Relaxed surfaces of Hf3Al3C (Fd-3m)

Miller indices refer to the conventional cell with roughly a = 12.3 Å. A slab's termination, or an adsorbate's site, needn't be the most stable one. Unless it was free, the lattice is the bulk crystal's, which may come from another functional.

A (111) slab (24 Al, 8 C and 24 Hf atoms), relaxed in r2SCAN with the first 39 atoms held:
56
Lattice="8.656 0 0 -4.328 7.4963 0 0 0 27.509" pbc="T T F"
Al -0.76 2.06 6.128
Al 5.088 2.06 6.128
Al 2.164 7.124 6.128
Hf 2.164 1.82 6.558
Hf 0.494 4.712 6.558
Hf 3.834 4.712 6.558
Al -2.164 6.247 6.901
C 2.164 3.748 7.6
Al 4.37 0.024 7.782
Al 8.614 0.024 7.782
Al 6.492 3.7 7.782
Al 6.492 1.249 8.716
Hf 0.543 2.812 9.036
Hf 3.785 2.812 9.036
Hf 2.164 5.62 9.036
Al 2.164 0.454 9.209
Al -0.689 5.395 9.209
Al 5.017 5.395 9.209
Hf 4.896 0.328 10.852
Hf 8.088 0.328 10.852
Hf 6.492 3.092 10.852
C 0 2.499 11.272
C 4.328 2.499 11.272
Al -2.164 6.247 11.272
C 2.164 6.247 11.272
Hf 2.164 1.905 11.691
Hf 0.568 4.67 11.691
Hf 3.76 4.67 11.691
Al -2.164 4.538 13.318
Al -3.644 7.102 13.318
Al -0.684 7.102 13.318
Hf -0.568 2.171 13.458
Hf 4.896 2.171 13.458
Hf 2.164 6.903 13.458
Al 2.164 3.748 13.876
Al 2.164 1.249 14.805
C 6.492 1.249 14.805
Al 0 4.998 14.805
Al 4.328 4.998 14.805
Al -2.164 6.247 15.753
Hf 4.883 0.321 16.133
Hf 8.101 0.321 16.133
Hf 6.492 3.107 16.133
Al 0.724 2.917 16.369
Al 3.604 2.917 16.369
Al 2.164 5.411 16.369
Hf 2.164 0.611 17.849
Hf -0.553 5.317 17.849
Hf 4.881 5.317 17.849
C -2.164 3.779 18.39
C -4.301 7.481 18.39
C -0.027 7.481 18.39
Al 2.164 3.748 18.632
Hf -0.623 2.139 18.695
Hf 4.951 2.139 18.695
Hf 2.164 6.966 18.695

A (111) slab with H added as an adsorbate (24 Al, 8 C, 1 H and 24 Hf atoms), relaxed in r2SCAN with the first 39 atoms held:
57
Lattice="8.656 0 0 -4.328 7.4963 0 0 0 27.509" pbc="T T F"
Al -0.76 2.06 6.128
Al 5.088 2.06 6.128
Al 2.164 7.124 6.128
Hf 2.164 1.82 6.558
Hf 0.494 4.712 6.558
Hf 3.834 4.712 6.558
Al -2.164 6.247 6.901
C 2.164 3.748 7.6
Al 4.37 0.024 7.782
Al 8.614 0.024 7.782
Al 6.492 3.7 7.782
Al 6.492 1.249 8.716
Hf 0.543 2.812 9.036
Hf 3.785 2.812 9.036
Hf 2.164 5.62 9.036
Al 2.164 0.454 9.209
Al -0.689 5.395 9.209
Al 5.017 5.395 9.209
Hf 4.896 0.328 10.852
Hf 8.088 0.328 10.852
Hf 6.492 3.092 10.852
C 0 2.499 11.272
C 4.328 2.499 11.272
Al -2.164 6.247 11.272
C 2.164 6.247 11.272
Hf 2.164 1.905 11.691
Hf 0.568 4.67 11.691
Hf 3.76 4.67 11.691
Al -2.164 4.538 13.318
Al -3.644 7.102 13.318
Al -0.684 7.102 13.318
Hf -0.568 2.171 13.458
Hf 4.896 2.171 13.458
Hf 2.164 6.903 13.458
Al 2.164 3.748 13.876
Al 2.164 1.249 14.805
C 6.492 1.249 14.805
Al 0 4.998 14.805
Al 4.328 4.998 14.805
Al -2.164 6.247 15.755
Hf 4.887 0.322 16.14
Hf 8.097 0.323 16.14
Hf 6.493 3.103 16.14
Al 0.728 2.919 16.335
Al 3.6 2.919 16.335
Al 2.164 5.406 16.335
Hf 2.164 0.613 17.849
Hf -0.551 5.315 17.85
Hf 4.879 5.316 17.849
C -2.164 3.767 18.408
C -4.311 7.487 18.407
C -0.016 7.487 18.408
Al 2.164 3.748 18.628
Hf -0.581 2.163 18.675
Hf 4.908 2.164 18.673
Hf 2.164 6.918 18.675
H 6.49 1.251 19.627

A (111) slab with H added as an adsorbate (24 Al, 8 C, 1 H and 24 Hf atoms), relaxed in r2SCAN with the first 39 atoms held:
57
Lattice="8.656 0 0 -4.328 7.4963 0 0 0 27.509" pbc="T T F"
Al -0.76 2.06 6.128
Al 5.088 2.06 6.128
Al 2.164 7.124 6.128
Hf 2.164 1.82 6.558
Hf 0.494 4.712 6.558
Hf 3.834 4.712 6.558
Al -2.164 6.247 6.901
C 2.164 3.748 7.6
Al 4.37 0.024 7.782
Al 8.614 0.024 7.782
Al 6.492 3.7 7.782
Al 6.492 1.249 8.716
Hf 0.543 2.812 9.036
Hf 3.785 2.812 9.036
Hf 2.164 5.62 9.036
Al 2.164 0.454 9.209
Al -0.689 5.395 9.209
Al 5.017 5.395 9.209
Hf 4.896 0.328 10.852
Hf 8.088 0.328 10.852
Hf 6.492 3.092 10.852
C 0 2.499 11.272
C 4.328 2.499 11.272
Al -2.164 6.247 11.272
C 2.164 6.247 11.272
Hf 2.164 1.905 11.691
Hf 0.568 4.67 11.691
Hf 3.76 4.67 11.691
Al -2.164 4.538 13.318
Al -3.644 7.102 13.318
Al -0.684 7.102 13.318
Hf -0.568 2.171 13.458
Hf 4.896 2.171 13.458
Hf 2.164 6.903 13.458
Al 2.164 3.748 13.876
Al 2.164 1.249 14.805
C 6.492 1.249 14.805
Al 0 4.998 14.805
Al 4.328 4.998 14.805
Al -2.164 6.247 15.688
Hf 4.876 0.316 16.139
Hf 8.108 0.316 16.139
Hf 6.492 3.116 16.139
Al 0.725 2.918 16.356
Al 3.603 2.918 16.356
Al 2.164 5.409 16.356
Hf 2.164 0.609 17.864
Hf -0.554 5.318 17.864
Hf 4.882 5.318 17.864
C 4.331 0.002 18.389
C 8.653 0.002 18.389
C 6.492 3.744 18.389
H -2.164 6.247 18.511
Al 2.164 3.748 18.614
Hf -0.616 2.143 18.689
Hf 4.944 2.143 18.689
Hf 2.164 6.958 18.689

A (111) slab with S added as an adsorbate (24 Al, 8 C, 24 Hf and 1 S atoms), relaxed in r2SCAN with the first 39 atoms held:
57
Lattice="8.656 0 0 -4.328 7.4963 0 0 0 27.509" pbc="T T F"
Al -0.76 2.06 6.128
Al 5.088 2.06 6.128
Al 2.164 7.124 6.128
Hf 2.164 1.82 6.558
Hf 0.494 4.712 6.558
Hf 3.834 4.712 6.558
Al -2.164 6.247 6.901
C 2.164 3.748 7.6
Al 4.37 0.024 7.782
Al 8.614 0.024 7.782
Al 6.492 3.7 7.782
Al 6.492 1.249 8.716
Hf 0.543 2.812 9.036
Hf 3.785 2.812 9.036
Hf 2.164 5.62 9.036
Al 2.164 0.454 9.209
Al -0.689 5.395 9.209
Al 5.017 5.395 9.209
Hf 4.896 0.328 10.852
Hf 8.088 0.328 10.852
Hf 6.492 3.092 10.852
C 0 2.499 11.272
C 4.328 2.499 11.272
Al -2.164 6.247 11.272
C 2.164 6.247 11.272
Hf 2.164 1.905 11.691
Hf 0.568 4.67 11.691
Hf 3.76 4.67 11.691
Al -2.164 4.538 13.318
Al -3.644 7.102 13.318
Al -0.684 7.102 13.318
Hf -0.568 2.171 13.458
Hf 4.896 2.171 13.458
Hf 2.164 6.903 13.458
Al 2.164 3.748 13.876
Al 2.164 1.249 14.805
C 6.492 1.249 14.805
Al 0 4.998 14.805
Al 4.328 4.998 14.805
Al -2.164 6.247 15.721
Hf 4.895 0.327 16.142
Hf 8.09 0.327 16.143
Hf 6.493 3.094 16.142
Al 0.731 2.921 16.355
Al 3.597 2.921 16.355
Al 2.164 5.403 16.355
Hf 2.164 0.606 17.824
Hf -0.557 5.319 17.824
Hf 4.885 5.319 17.824
C -2.164 3.777 18.331
C -4.303 7.481 18.331
C -0.025 7.482 18.33
Al 2.165 3.748 18.647
Hf -0.576 2.166 18.776
Hf 4.904 2.166 18.777
Hf 2.164 6.912 18.776
S 6.492 1.249 20.494

A (111) slab with S added as an adsorbate (24 Al, 8 C, 24 Hf and 1 S atoms), relaxed in r2SCAN with the first 38 atoms held:
57
Lattice="8.656 0 0 -4.328 7.4963 0 0 0 27.509" pbc="T T F"
Hf -0.623 2.139 6.317
Hf 4.951 2.139 6.317
Hf 2.164 6.967 6.317
Al 2.164 3.748 6.38
C -2.164 3.779 6.622
C -4.301 7.481 6.622
C -0.027 7.481 6.622
Hf 2.164 0.609 7.167
Hf -0.554 5.318 7.167
Hf 4.882 5.318 7.167
Al 0.724 2.917 8.641
Al 3.604 2.917 8.641
Al 2.164 5.411 8.641
Hf 4.883 0.321 8.878
Hf 8.101 0.321 8.878
Hf 6.492 3.107 8.878
Al -2.164 6.247 9.274
Al 2.164 1.249 10.204
C 6.492 1.249 10.204
Al 0 4.998 10.204
Al 4.328 4.998 10.204
Al 2.164 3.748 11.133
Hf -0.568 2.171 11.551
Hf 4.896 2.171 11.551
Hf 2.164 6.903 11.551
Al -2.164 4.538 11.691
Al -3.644 7.102 11.691
Al -0.684 7.102 11.691
Hf 2.164 1.905 13.318
Hf 0.568 4.67 13.318
Hf 3.76 4.67 13.318
C 0 2.499 13.737
C 4.328 2.499 13.737
Al -2.164 6.247 13.737
C 2.164 6.247 13.737
Hf 4.896 0.328 14.157
Hf 8.088 0.328 14.157
Hf 6.492 3.092 14.157
Al 2.164 0.456 15.792
Al -0.685 5.397 15.798
Al 5.013 5.397 15.798
Hf 0.55 2.824 15.967
Hf 3.778 2.824 15.967
Hf 2.164 5.657 16.003
Al 6.492 1.268 16.267
Al 4.357 0.043 17.207
Al 8.627 0.043 17.207
Al 6.492 3.702 17.213
C 2.164 3.753 17.423
Al -2.164 6.249 18.123
Hf 2.164 1.782 18.426
Hf 0.515 4.713 18.517
Hf 3.813 4.713 18.517
Al 2.164 7.274 18.735
Al -0.731 2.091 18.858
Al 5.059 2.091 18.858
S 2.164 5.586 20.284

A (111) slab (24 Al, 8 C and 24 Hf atoms), relaxed in r2SCAN with the first 18 atoms held:
56
Lattice="8.656 0 0 -4.328 7.4963 0 0 0 29.1352" pbc="T T F"
Al -0.684 2.104 13.08
Al 5.012 2.104 13.08
Al 2.164 7.036 13.08
Hf 2.164 1.905 13.22
Hf 0.568 4.67 13.22
Hf 3.76 4.67 13.22
Al -2.164 6.247 13.638
Al 0 0 14.568
Al 4.328 0 14.568
Al -2.164 3.748 14.568
C 2.164 3.748 14.568
Al 6.492 1.249 15.497
Hf 0.568 2.827 15.915
Hf 3.76 2.827 15.915
Hf 2.164 5.591 15.915
Al 2.164 0.46 16.055
Al -0.684 5.392 16.055
Al 5.012 5.392 16.055
C -2.164 6.247 7.88
Al 2.164 3.748 8.415
Hf 2.164 0.584 8.874
Hf -0.576 5.33 8.874
Hf 4.904 5.33 8.874
Al 5.113 0.453 8.995
Al 7.871 0.453 8.995
Al 6.492 2.841 8.995
Hf 0.59 2.839 10.552
Hf 3.738 2.839 10.552
Hf 2.164 5.566 10.552
C 2.164 1.233 11.041
C -0.014 5.006 11.041
C 4.342 5.006 11.041
Al 6.492 1.249 11.079
Hf -2.164 4.384 11.462
Hf -3.778 7.178 11.462
Hf -0.55 7.178 11.462
Hf 4.889 0.324 17.664
Hf 8.095 0.324 17.664
Hf 6.492 3.1 17.664
C -0.014 2.491 18.142
C 4.342 2.491 18.142
Al -2.164 6.247 18.135
C 2.164 6.263 18.142
Hf 2.164 1.905 18.485
Hf 0.568 4.67 18.485
Hf 3.76 4.67 18.485
Hf -0.466 2.23 20.265
Hf 4.794 2.23 20.265
Al -2.164 4.551 20.281
Hf 2.164 6.785 20.265
Al -3.633 7.095 20.281
Al -0.695 7.095 20.281
Al 2.164 3.748 20.681
Al 2.164 1.375 21.481
Al 0.109 4.935 21.481
Al 4.22 4.935 21.481

A (110) slab (36 Al, 12 C and 36 Hf atoms), relaxed in r2SCAN with the first 28 atoms held:
84
Lattice="8.656 0 0 0 12.2414 0 0 0 26.5036" pbc="T T F"
Al 0 0 11.828
Al 4.328 0 11.828
Hf 6.492 2.333 11.828
Al 0.684 2.577 11.828
Al 3.644 2.577 11.828
Hf 2.164 5.394 11.828
C 0 6.121 11.828
C 4.328 6.121 11.828
Hf 6.492 6.848 11.828
Al 5.012 9.664 11.828
Al 7.972 9.664 11.828
Hf 2.164 9.908 11.828
Al 2.164 0.483 13.308
Al 6.492 11.758 13.308
Hf 4.896 4.591 13.424
Hf 8.088 4.591 13.424
Hf 0.568 7.651 13.424
Hf 3.76 7.651 13.424
Al 2.164 3.06 13.992
C 6.492 3.06 13.992
C 2.164 9.181 13.992
Al 6.492 9.181 13.992
Hf 4.896 1.53 14.56
Hf 8.088 1.53 14.56
Hf 0.568 10.711 14.56
Hf 3.76 10.711 14.56
Al 2.164 5.637 14.676
Al 6.492 6.604 14.676
Al 0.779 3.556 7.394
Al 3.549 3.556 7.394
Al 5.107 8.685 7.394
Al 7.877 8.685 7.394
Al 0 6.121 7.549
Al 4.328 6.121 7.549
Hf 2.164 0.717 7.565
Hf 6.492 3.876 7.643
Hf 2.164 8.365 7.643
Hf 6.492 11.524 7.565
C 0 0 7.675
C 4.328 0 7.675
Al 2.164 5.631 8.933
Al 6.492 6.611 8.933
Hf 4.864 1.556 9.078
Hf 8.121 1.556 9.078
Hf 0.536 10.686 9.078
Hf 3.792 10.686 9.078
Al 2.164 3.06 9.647
C 6.492 3.129 9.617
C 2.164 9.113 9.617
Al 6.492 9.182 9.647
Hf 4.876 4.613 10.243
Hf 8.108 4.613 10.243
Hf 0.548 7.629 10.243
Hf 3.78 7.629 10.243
Al 2.164 0.453 10.356
Al 6.492 11.788 10.356
Hf 6.492 3.838 16.148
Hf 2.164 8.404 16.148
C 0 0 16.174
C 4.328 0 16.174
Hf 2.164 0.71 16.158
Al 0.706 3.545 16.185
Al 3.622 3.545 16.185
Al 0 6.121 16.195
Al 4.328 6.121 16.195
Al 5.034 8.697 16.185
Al 7.95 8.697 16.185
Hf 6.492 11.531 16.158
Hf 4.893 1.538 17.786
Hf 8.091 1.538 17.786
Al 2.164 5.607 17.848
Al 6.492 6.635 17.848
Hf 0.565 10.703 17.786
Hf 3.763 10.703 17.786
Al 2.164 2.954 18.417
Al 6.492 9.287 18.417
C 6.492 3.104 18.471
C 2.164 9.137 18.471
Hf 4.812 4.497 18.66
Hf 8.172 4.497 18.66
Hf 0.484 7.745 18.66
Hf 3.844 7.745 18.66
Al 2.164 0.481 19.001
Al 6.492 11.761 19.001

A (100) slab (24 Al, 8 C and 24 Hf atoms), relaxed in r2SCAN with the first 21 atoms held:
56
Lattice="8.656 0 0 0 8.656 0 0 0 26.4383" pbc="T T F"
C 2.164 2.164 11.287
Al 6.492 2.164 11.287
C 2.164 6.492 11.287
Al 6.492 6.492 11.287
Al 5.012 0 11.771
Al 7.972 0 11.771
Hf 2.164 0 12.014
Hf 0.568 2.732 12.818
Hf 3.76 2.732 12.818
Hf 0.568 5.924 12.818
Hf 3.76 5.924 12.818
Hf 6.492 4.328 13.621
Al 6.492 1.48 13.864
Al 6.492 7.176 13.864
Al 0 0 14.348
Al 4.328 0 14.348
C 0 4.328 14.348
C 4.328 4.328 14.348
Al 2.164 1.48 14.831
Al 2.164 7.176 14.831
Hf 2.164 4.328 15.075
Hf 2.164 0 7.732
Al 2.164 2.911 7.653
Al 2.164 5.745 7.653
Al 0.101 4.328 8.335
Al 4.227 4.328 8.335
C 0.087 0 8.459
C 4.241 0 8.459
Al 6.492 2.931 8.714
Al 6.492 5.725 8.714
Hf 6.492 0 9.114
Hf 0.479 1.697 9.726
Hf 3.849 1.697 9.726
Hf 0.479 6.959 9.726
Hf 3.849 6.959 9.726
Hf 2.164 4.328 10.603
Al 5.035 4.328 10.826
Al 7.949 4.328 10.826
Hf 4.857 2.726 15.893
Hf 8.127 2.726 15.893
Hf 4.857 5.93 15.893
Hf 8.127 5.93 15.893
Hf 6.492 0 16.535
Al 0.733 0 16.975
Al 3.595 0 16.975
C 6.492 2.121 17.348
C 6.492 6.535 17.348
Al 2.164 2.283 17.413
Al 2.164 6.373 17.413
Al 0.644 4.328 18.101
Al 3.684 4.328 18.101
Hf 6.492 4.328 18.065
Hf 4.979 1.638 18.801
Hf 8.005 1.638 18.801
Hf 4.979 7.018 18.801
Hf 8.005 7.018 18.801

A (211) slab (60 Al, 20 C and 60 Hf atoms), relaxed in r2SCAN with the first 52 atoms held:
140
Lattice="8.656 0 0 0 21.2028 0 0 0 27.4939" pbc="T T F"
Hf 4.896 1.347 11.576
Hf 8.088 1.347 11.576
Al 5.012 8.555 11.643
Al 7.972 8.555 11.643
Hf 4.896 17.249 11.576
Hf 8.088 17.249 11.576
Al 2.164 15.623 11.708
Hf 2.164 3.114 11.842
Hf 2.164 8.415 11.842
Al 2.164 0 12.498
C 6.492 0 12.498
Al 6.492 6.138 12.498
C 2.164 10.601 12.498
Al 6.492 10.601 12.498
Al 6.492 15.065 12.498
Hf 2.164 12.788 13.153
Hf 2.164 18.089 13.153
Al 2.164 5.58 13.287
Hf 4.896 3.954 13.419
Hf 8.088 3.954 13.419
Al 5.012 12.647 13.352
Al 7.972 12.647 13.352
Hf 4.896 19.856 13.419
Hf 8.088 19.856 13.419
Al 0 7.068 13.747
Al 4.328 7.068 13.747
C 0 17.669 13.747
C 4.328 17.669 13.747
Al 0.684 1.488 14.142
Al 3.644 1.488 14.142
Hf 0.568 10.182 14.075
Hf 3.76 10.182 14.075
Hf 0.568 15.482 14.075
Hf 3.76 15.482 14.075
Al 6.492 8.555 14.207
Hf 6.492 1.347 14.341
Hf 6.492 17.249 14.341
Al 2.164 3.534 14.996
C 6.492 3.534 14.996
Al 2.164 7.997 14.996
C 2.164 14.135 14.996
Al 6.492 14.135 14.996
Al 2.164 20.273 14.996
Hf 6.492 5.72 15.652
Hf 6.492 11.021 15.652
Al 6.492 19.715 15.786
Al 0.684 5.58 15.851
Al 3.644 5.58 15.851
Hf 0.568 12.788 15.918
Hf 3.76 12.788 15.918
Hf 0.568 18.089 15.918
Hf 3.76 18.089 15.918
Al 6.492 20.185 7.563
Al 6.492 3.659 7.682
C 2.164 3.783 7.927
Hf 2.164 5.829 8.13
Al 5.04 5.71 8.228
Al 7.944 5.71 8.228
Hf 2.164 10.829 8.32
Al 2.164 19.738 8.424
Hf 4.855 12.706 8.586
Hf 8.129 12.706 8.586
Hf 4.786 18.199 8.603
Hf 8.198 18.199 8.603
C 4.377 10.55 8.699
C 8.607 10.55 8.699
Al 4.411 21.161 8.823
Al 8.573 21.161 8.823
Hf 0.515 3.13 9.014
Hf 3.813 3.13 9.014
Al 0.7 15.518 8.991
Al 3.628 15.518 8.991
Al 6.492 1.514 9.1
Hf 0.531 8.4 9.1
Hf 3.797 8.4 9.1
Hf 6.492 10.168 9.481
Hf 6.492 15.371 9.508
Al 2.164 13.226 9.764
Al 6.492 7.135 9.908
C 6.492 17.62 9.874
Al 2.164 0.911 9.966
C 2.164 7.06 9.975
Al 2.164 17.612 10.058
Hf 6.492 3.984 10.676
Hf 6.492 19.839 10.674
Al 6.492 12.662 10.806
Hf 0.538 5.756 10.938
Hf 3.79 5.756 10.938
Hf 0.565 11.067 10.95
Hf 3.763 11.067 10.95
Al 0.685 19.699 10.875
Al 3.643 19.699 10.875
C 0.014 3.543 11.187
C 4.314 3.543 11.187
Al 0.031 14.13 11.225
Al 4.297 14.13 11.225
Al 4.374 21.176 16.23
Al 8.61 21.176 16.23
C 4.331 10.595 16.274
C 8.653 10.595 16.274
Hf 4.847 3.091 16.504
Hf 8.138 3.091 16.504
Hf 4.874 8.388 16.525
Hf 8.111 8.388 16.525
Al 5.018 15.638 16.629
Al 7.966 15.638 16.629
Al 2.164 1.441 16.765
Hf 2.164 15.482 16.812
Hf 2.164 10.15 16.926
Al 6.492 0.959 17.478
C 6.492 7.063 17.495
Al 6.492 13.217 17.526
Al 6.492 17.734 17.465
Al 2.164 6.996 17.604
C 2.164 17.692 17.555
Hf 2.164 3.971 18.018
Hf 2.164 19.892 18.103
Hf 4.871 5.75 18.417
Hf 8.113 5.75 18.417
Hf 4.878 10.994 18.357
Hf 8.106 10.994 18.357
Al 2.164 12.547 18.434
Al 0.093 14.129 18.648
Al 4.235 14.129 18.648
Al 5.049 19.822 18.602
Al 7.935 19.822 18.602
C 2.164 0.753 18.759
C 0.069 3.633 18.828
C 4.259 3.633 18.828
Hf 0.512 17.123 18.915
Hf 3.816 17.123 18.915
Hf 0.252 1.428 18.979
Hf 4.076 1.428 18.979
Hf 6.492 3.249 19.147
Al 6.492 15.574 19.089
Hf 6.492 8.4 19.209
Al 0.716 8.488 19.207
Al 3.612 8.488 19.207
Al 2.164 15.058 19.907
Al 6.492 0.404 20.103
